Relaxed surfaces of Cd2Se3S (P21)

Miller indices refer to the conventional cell with roughly a = 6.6 Å, b = 6.6 Å, c = 6.6 Å, beta = 89.6°. A slab's termination, or an adsorbate's site, needn't be the most stable one. Unless it was free, the lattice is the bulk crystal's, which may come from another functional.

A (001) slab (8 Cd, 4 S and 12 Se atoms), relaxed in r2SCAN:
24
Lattice="6.59 0 0 0 6.5989 0 0 0 25.6429" pbc="T T F"
Se 4.047 0.652 7.018
Se 0.727 2.684 7.13
Cd 6.574 0.154 8.023
Cd 3.35 3.064 8.141
Se 2.632 5.869 8.347
S 5.967 3.952 8.414
Se 5.844 0.724 10.556
S 2.595 2.618 10.597
Cd 6.573 3.401 10.982
Cd 3.191 6.532 11.014
Se 3.91 3.926 11.853
Se 0.626 5.938 11.893
Se 3.921 0.661 13.75
Se 0.615 2.673 13.79
Cd 6.486 0.067 14.628
Cd 3.278 3.198 14.661
S 5.89 3.981 15.045
Se 2.549 5.875 15.087
S 2.672 2.647 17.229
Se 5.927 0.73 17.296
Cd 0.055 3.535 17.502
Cd 3.279 6.445 17.619
Se 4.022 3.915 18.513
Se 0.752 5.947 18.624

A (001) slab (8 Cd, 4 S and 12 Se atoms), relaxed in r2SCAN:
24
Lattice="6.59 0 0 0 6.5989 0 0 0 25.6888" pbc="T T F"
Se 5.803 0.671 7.005
S 2.519 2.672 7.224
Cd 3.259 0.277 8.033
Cd 6.582 3.075 8.063
Se 0.631 5.898 8.343
Se 3.889 3.991 8.419
Se 4.015 0.724 10.593
Se 0.696 2.613 10.637
Cd 0.04 6.419 11.048
Cd 3.4 3.416 11.161
S 5.976 3.931 11.881
Se 2.634 5.957 11.941
Se 5.929 0.678 13.748
S 2.681 2.704 13.808
Cd 0.105 3.22 14.528
Cd 3.335 0.217 14.641
Se 3.991 4.022 15.051
Se 0.72 5.912 15.096
Se 3.926 0.737 17.345
Se 0.594 2.644 17.27
Cd 3.287 3.56 17.626
Cd 6.554 6.359 17.656
S 5.814 3.964 18.465
Se 2.508 5.965 18.684

A (010) slab (8 Cd, 4 S and 12 Se atoms), relaxed in r2SCAN with the first 12 atoms held:
24
Lattice="6.5989 0 0 0.0367 6.6092 0 0 0 25.6161" pbc="T T F"
S 3.939 2.293 10.526
Se 0.717 4.259 10.485
Cd 6.537 1.662 11.142
Cd 3.334 4.872 11.215
Se 2.654 1.002 11.829
Se 5.944 5.631 11.836
Se 5.918 2.35 13.78
S 2.696 4.316 13.821
Cd 0.098 4.947 14.437
Cd 3.302 1.737 14.51
Se 0.691 0.978 15.131
Se 3.982 5.607 15.124
Se 5.746 2.306 7.005
S 2.493 4.303 7.203
Cd 6.528 4.776 7.934
Cd 3.203 1.897 8.04
Se 0.557 0.967 8.385
Se 3.848 5.607 8.433
S 3.817 2.295 17.21
Se 0.568 4.246 17.248
Cd 6.392 1.487 17.639
Cd 3.21 5.069 17.653
Se 2.481 1.03 18.514
Se 5.762 5.604 18.614

A (100) slab (8 Cd, 4 S and 12 Se atoms), relaxed in r2SCAN with the first 12 atoms held:
24
Lattice="6.59 0 0 0 6.6093 0 0 0 25.6231" pbc="T T F"
Se 0.649 5.593 10.532
S 2.641 2.278 10.556
Cd 0.035 1.719 11.19
Cd 3.33 4.854 11.176
Se 3.944 0.98 11.834
S 5.936 4.295 11.81
Se 0.656 0.945 13.797
Se 2.6 4.227 13.789
Cd 6.552 4.911 14.411
Cd 3.257 1.625 14.554
Se 5.895 2.309 15.176
Se 3.951 5.591 15.168
Se 2.646 4.082 7.044
Se 0.627 0.794 7.058
Cd 0.167 4.819 7.981
Cd 3.07 1.539 8.076
Se 5.887 2.196 8.449
Se 3.961 5.489 8.447
S 2.638 2.122 17.282
Se 0.659 5.424 17.279
Cd 6.474 1.531 17.711
Cd 3.474 4.701 17.687
S 5.926 4.064 18.487
Se 3.923 0.783 18.563

A (102) slab (16 Cd, 8 S and 24 Se atoms), relaxed in r2SCAN:
48
Lattice="6.59 0 0 0 14.7275 0 0 0 26.0796" pbc="T T F"
Se 2.271 8.148 7.429
S 6.284 14.5 7.82
Se 6.132 10.615 7.989
Cd 3.916 14.23 8.12
Se 3.994 3.351 8.155
Se 0.272 8.408 8.602
Cd 3.675 9.899 8.637
Cd 6.378 2.199 8.79
Se 2.567 1.597 8.889
Se 0.708 4.876 9.229
S 2.698 12.277 9.223
Cd 0.014 12.736 9.739
Cd 3.339 4.916 10.261
S 5.979 5.454 10.95
Se 4.005 12.835 10.983
Se 4.119 8.992 11.224
Se 5.88 1.7 11.407
Cd 0.157 8.047 11.535
Cd 3.22 0.856 11.589
Se 2.745 7.153 11.803
Se 0.661 14.552 11.834
Se 0.698 10.791 12.004
S 2.682 3.413 12.334
Cd 0.034 3.851 12.993
Cd 3.329 10.876 13.087
S 5.977 11.315 13.746
Se 3.993 3.936 14.075
Se 3.956 0.176 14.245
Se 6.04 7.574 14.277
Cd 3.452 6.68 14.545
Cd 6.515 13.872 14.49
Se 2.585 13.028 14.672
Se 0.824 5.736 14.855
Se 0.71 1.893 15.097
S 2.684 9.273 15.129
Cd 0.044 9.812 15.819
Cd 3.309 1.991 16.341
S 5.993 2.45 16.856
Se 4.003 9.851 16.851
Se 5.862 13.131 17.191
Cd 3.083 12.529 17.29
Cd 0.38 4.829 17.443
Se 3.567 6.32 17.478
Se 0.699 11.377 17.924
Cd 0.621 0.497 17.959
Se 2.837 4.113 18.09
S 2.989 0.228 18.26
Se 5.566 6.579 18.651
